Relaxed structures from a DFT study of these cases:
- MoO2Cl2 adsorbed on amorphous InGaZnO4 with 6.9 OH per nm²
- the reaction MoO2Cl2 → MoO2Cl* + Cl* on amorphous InGaZnO4 with 6.9 OH per nm²
- the reaction O-H* + MoO2Cl2 → O-MoOCl2(OH)* on amorphous InGaZnO4 with 6.9 OH per nm²

They can include metastable forms and reference structures, such as a clean host or a free molecule. Learned potentials proposed many of the starting structures, and made any amorphous part.

A slab (Cl2Ga12H14In12MoO57Zn12), relaxed in r2SCAN+rVV10 with the first 49 atoms held:
110
Lattice="10.829 0 0 0.3179 10.7511 0 0 0 30" pbc="T T F"
H 6.159 1.301 6.038
H 9.985 6.903 6
O 6.706 1.677 6.732
H 1.832 8.44 6.737
O 10.09 6.826 6.95
O 8.868 9.608 7.05
H 6.772 5.285 7.134
O 2.513 8.651 7.381
H 3.297 10.146 7.561
Zn 3.717 7.121 7.902
Zn 6.086 3.032 8.03
O 6.423 4.947 7.963
O 2.601 5.678 8.016
In 7.698 0.346 8.124
Zn 0.766 6.134 8.088
Ga 9.493 8.29 8.071
O 3.888 10.652 8.162
O 5.386 7.717 8.442
O 4.489 2.702 9.114
O 0.259 7.92 9.051
O 1.716 3.176 9.243
Zn 1.709 9.127 9.236
Ga 4.83 9.322 9.173
O 7.258 2.042 9.269
In 2.622 1.39 9.402
H 9.552 5.044 9.396
O 10.501 5.272 9.447
O 8.415 7.617 9.45
O 6.345 10.305 9.376
In 3.377 4.463 9.578
In 6.727 6.307 9.645
O 9.246 10.39 9.787
O 0.994 0.127 9.881
O 3.435 8.628 10.243
In 5.629 1.426 10.6
O 8.09 4.944 10.619
O 4.987 5.459 10.582
Ga 10.218 0.599 10.681
O 9.913 2.411 10.734
Zn 8.079 2.971 10.749
In 10.23 7.105 10.838
In 7.68 9.351 10.783
In 0.573 3.853 10.89
O 3.678 0.929 11.12
O 2.184 5.177 11.183
Zn 4.381 7.154 11.381
O 6.286 7.765 11.385
O 6.467 2.804 11.964
Zn 2.419 8.978 11.968
O 0.57 8.504 11.888
O 6.593 0.103 11.951
O 10.405 5.518 12.199
O 1.537 2.368 12.288
Zn 5.694 4.607 12.274
Ga 8.676 4.973 12.433
O 8.785 8.325 12.371
O 10.026 0.35 12.543
Ga 2.913 1.217 12.827
O 3.278 7.352 12.875
Ga 10.257 9.328 13.077
O 8.932 3.306 13.221
O 7.163 5.71 13.182
Ga 7.154 7.57 13.177
In 2.27 5.451 13.25
O 2.918 10.194 13.34
In 6.463 1.308 13.562
In 10.766 2.16 13.622
O 4.235 4.668 13.609
O 4.375 1.718 13.896
Zn 4.113 8.667 14.067
O 5.965 8.714 14.085
O 0.96 4.066 14.578
O 1.151 6.652 14.622
Ga 4.721 3.333 14.734
O 1.487 1.301 14.895
O 10.678 9.613 14.858
O 7.323 0.144 15.006
O 6.552 3.014 14.981
Ga 8.352 3.373 15.001
H 1.727 7.348 15.022
O 8.103 7.758 14.99
Zn 1.79 10.173 15.083
O 9.609 2.106 15.518
O 2.825 8.542 15.519
Ga 7.113 9.243 15.483
O 9.088 4.942 15.579
Zn 9.135 0.304 15.702
Ga 0.163 5.445 15.686
In 1.626 2.788 16.259
O 3.721 3.366 16.299
Ga 8.462 6.529 16.284
H 3.092 8.246 16.397
Zn 10.564 8.613 16.576
O 10.208 6.811 16.839
H 3.843 4.134 16.868
O 8.868 9.623 16.979
O 1.111 4.654 17.132
O 6.078 8.962 17.067
O 7.029 6.575 17.424
H 6.228 8.038 17.419
H 5.283 9.458 17.42
O 1.08 9.777 17.381
H 8.648 9.876 17.88
H 0.769 4.781 18.022
O 4.021 10.274 17.994
H 7.169 6.141 18.269
Cl 1.529 1.749 18.461
Cl 2.85 7.472 18.584
Mo 2.459 9.76 18.554
O 2.141 10.094 20.18
